Relaxed structures: YAu5

In YAu5, every Au atom was replaced by Zn, Cd or Pt. Each began in the structure of YAu5, and the atoms and the lattice relaxed within its symmetry.

YAu5 (F-43m), relaxed in optPBE-vdW (VASP):
{"group": "F-43m", "cell": {"a": 7.851}, "sites": [["Au", "4c", 0.25, 0.25, 0.25], ["Au", "16e", 0.1248, 0.1248, 0.6248], ["Y", "4a", 0, 0, 0]]}

YAu5 (F-43m), relaxed in BLYP (VASP):
{"group": "F-43m", "cell": {"a": 8.01}, "sites": [["Au", "4c", 0.25, 0.25, 0.25], ["Au", "16e", 0.1248, 0.1248, 0.6248], ["Y", "4a", 0, 0, 0]]}

YAu5 (F-43m), relaxed in HSE06 (our DFT code):
{"group": "F-43m", "cell": {"a": 7.766}, "sites": [["Au", "4c", 0.25, 0.25, 0.25], ["Au", "16e", 0.1247, 0.1247, 0.6247], ["Y", "4a", 0, 0, 0]]}

YZn5 (F-43m), unstable to distortion according to a learned potential, relaxed in r2SCAN (our DFT code):
{"group": "F-43m", "cell": {"a": 7.409}, "sites": [["Y", "4a", 0, 0, 0], ["Zn", "4c", 0.25, 0.25, 0.25], ["Zn", "16e", 0.1255, 0.1255, 0.6255]]}

YZn5 (F-43m), unstable to distortion according to a learned potential, relaxed in PBEsol (our DFT code):
{"group": "F-43m", "cell": {"a": 7.36}, "sites": [["Y", "4a", 0, 0, 0], ["Zn", "4c", 0.25, 0.25, 0.25], ["Zn", "16e", 0.1254, 0.1254, 0.6254]]}

YZn5 (F-43m), unstable to distortion according to a learned potential, relaxed in optPBE-vdW (VASP):
{"group": "F-43m", "cell": {"a": 7.556}, "sites": [["Y", "4a", 0, 0, 0], ["Zn", "4c", 0.25, 0.25, 0.25], ["Zn", "16e", 0.1254, 0.1254, 0.6254]]}

YZn5 (F-43m), unstable to distortion according to a learned potential, relaxed in BLYP (VASP):
{"group": "F-43m", "cell": {"a": 7.712}, "sites": [["Y", "4a", 0, 0, 0], ["Zn", "4c", 0.25, 0.25, 0.25], ["Zn", "16e", 0.1256, 0.1256, 0.6256]]}

YZn5 (F-43m), unstable to distortion according to a learned potential, relaxed in r2SCAN+SOC (our DFT code):
{"group": "F-43m", "cell": {"a": 7.408}, "sites": [["Y", "4a", 0, 0, 0], ["Zn", "4c", 0.25, 0.25, 0.25], ["Zn", "16e", 0.1255, 0.1255, 0.6255]]}

YZn5 (F-43m), unstable to distortion according to a learned potential, relaxed in HSE06 (our DFT code):
{"group": "F-43m", "cell": {"a": 7.521}, "sites": [["Y", "4a", 0, 0, 0], ["Zn", "4c", 0.25, 0.25, 0.25], ["Zn", "16e", 0.1256, 0.1256, 0.6256]]}

YCd5 (F-43m), unstable to distortion according to a learned potential, relaxed in PBEsol (our DFT code):
{"group": "F-43m", "cell": {"a": 8.134}, "sites": [["Cd", "4c", 0.25, 0.25, 0.25], ["Cd", "16e", 0.1254, 0.1254, 0.6254], ["Y", "4a", 0, 0, 0]]}

YCd5 (F-43m), unstable to distortion according to a learned potential, relaxed in optPBE-vdW (VASP):
{"group": "F-43m", "cell": {"a": 8.352}, "sites": [["Cd", "4c", 0.25, 0.25, 0.25], ["Cd", "16e", 0.1255, 0.1255, 0.6255], ["Y", "4a", 0, 0, 0]]}

YCd5 (F-43m), unstable to distortion according to a learned potential, relaxed in BLYP (VASP):
{"group": "F-43m", "cell": {"a": 8.572}, "sites": [["Cd", "4c", 0.25, 0.25, 0.25], ["Cd", "16e", 0.1255, 0.1255, 0.6255], ["Y", "4a", 0, 0, 0]]}

YCd5 (F-43m), unstable to distortion according to a learned potential, relaxed in r2SCAN+SOC (our DFT code):
{"group": "F-43m", "cell": {"a": 8.216}, "sites": [["Cd", "4c", 0.25, 0.25, 0.25], ["Cd", "16e", 0.1255, 0.1255, 0.6255], ["Y", "4a", 0, 0, 0]]}

YCd5 (F-43m), unstable to distortion according to a learned potential, relaxed in HSE06 (our DFT code):
{"group": "F-43m", "cell": {"a": 8.277}, "sites": [["Cd", "4c", 0.25, 0.25, 0.25], ["Cd", "16e", 0.1256, 0.1256, 0.6256], ["Y", "4a", 0, 0, 0]]}

YPt5 (F-43m), unstable to distortion according to a learned potential, relaxed in r2SCAN (our DFT code):
{"group": "F-43m", "cell": {"a": 7.472}, "sites": [["Pt", "4c", 0.25, 0.25, 0.25], ["Pt", "16e", 0.1243, 0.1243, 0.6243], ["Y", "4a", 0, 0, 0]]}

YPt5 (F-43m), unstable to distortion according to a learned potential, relaxed in PBEsol (our DFT code):
{"group": "F-43m", "cell": {"a": 7.422}, "sites": [["Pt", "4c", 0.25, 0.25, 0.25], ["Pt", "16e", 0.1243, 0.1243, 0.6243], ["Y", "4a", 0, 0, 0]]}

YPt5 (F-43m), unstable to distortion according to a learned potential, relaxed in optPBE-vdW (VASP):
{"group": "F-43m", "cell": {"a": 7.554}, "sites": [["Pt", "4c", 0.25, 0.25, 0.25], ["Pt", "16e", 0.1244, 0.1244, 0.6244], ["Y", "4a", 0, 0, 0]]}

YPt5 (F-43m), unstable to distortion according to a learned potential, relaxed in BLYP (VASP):
{"group": "F-43m", "cell": {"a": 7.675}, "sites": [["Pt", "4c", 0.25, 0.25, 0.25], ["Pt", "16e", 0.1245, 0.1245, 0.6245], ["Y", "4a", 0, 0, 0]]}

YPt5 (F-43m), unstable to distortion according to a learned potential, relaxed in r2SCAN+SOC (our DFT code):
{"group": "F-43m", "cell": {"a": 7.468}, "sites": [["Pt", "4c", 0.25, 0.25, 0.25], ["Pt", "16e", 0.1244, 0.1244, 0.6244], ["Y", "4a", 0, 0, 0]]}

YPt5 (F-43m), unstable to distortion according to a learned potential, relaxed in HSE06 (our DFT code):
{"group": "F-43m", "cell": {"a": 7.455}, "sites": [["Pt", "4c", 0.25, 0.25, 0.25], ["Pt", "16e", 0.1242, 0.1242, 0.6242], ["Y", "4a", 0, 0, 0]]}

YPt5 (F-43m), held on the lattice of YAu5, relaxed in r2SCAN (our DFT code):
{"group": "F-43m", "cell": {"a": 7.757}, "sites": [["Pt", "4c", 0.25, 0.25, 0.25], ["Pt", "16e", 0.1242, 0.1242, 0.6242], ["Y", "4a", 0, 0, 0]]}

YPt5 (F-43m), held on the lattice of YAu5, relaxed in PBEsol (our DFT code):
{"group": "F-43m", "cell": {"a": 7.685}, "sites": [["Pt", "4c", 0.25, 0.25, 0.25], ["Pt", "16e", 0.1242, 0.1242, 0.6242], ["Y", "4a", 0, 0, 0]]}

YPt5 (F-43m), held on the lattice of YAu5, relaxed in optPBE-vdW (VASP):
{"group": "F-43m", "cell": {"a": 7.851}, "sites": [["Pt", "4c", 0.25, 0.25, 0.25], ["Pt", "16e", 0.1244, 0.1244, 0.6244], ["Y", "4a", 0, 0, 0]]}

YPt5 (F-43m), held on the lattice of YAu5, relaxed in BLYP (VASP):
{"group": "F-43m", "cell": {"a": 8.01}, "sites": [["Pt", "4c", 0.25, 0.25, 0.25], ["Pt", "16e", 0.1245, 0.1245, 0.6245], ["Y", "4a", 0, 0, 0]]}

YPt5 (F-43m), held on the lattice of YAu5, relaxed in r2SCAN+SOC (our DFT code):
{"group": "F-43m", "cell": {"a": 7.733}, "sites": [["Pt", "4c", 0.25, 0.25, 0.25], ["Pt", "16e", 0.1243, 0.1243, 0.6243], ["Y", "4a", 0, 0, 0]]}

YPt5 (F-43m), held on the lattice of YAu5, relaxed in HSE06 (our DFT code):
{"group": "F-43m", "cell": {"a": 7.766}, "sites": [["Pt", "4c", 0.25, 0.25, 0.25], ["Pt", "16e", 0.1242, 0.1242, 0.6242], ["Y", "4a", 0, 0, 0]]}
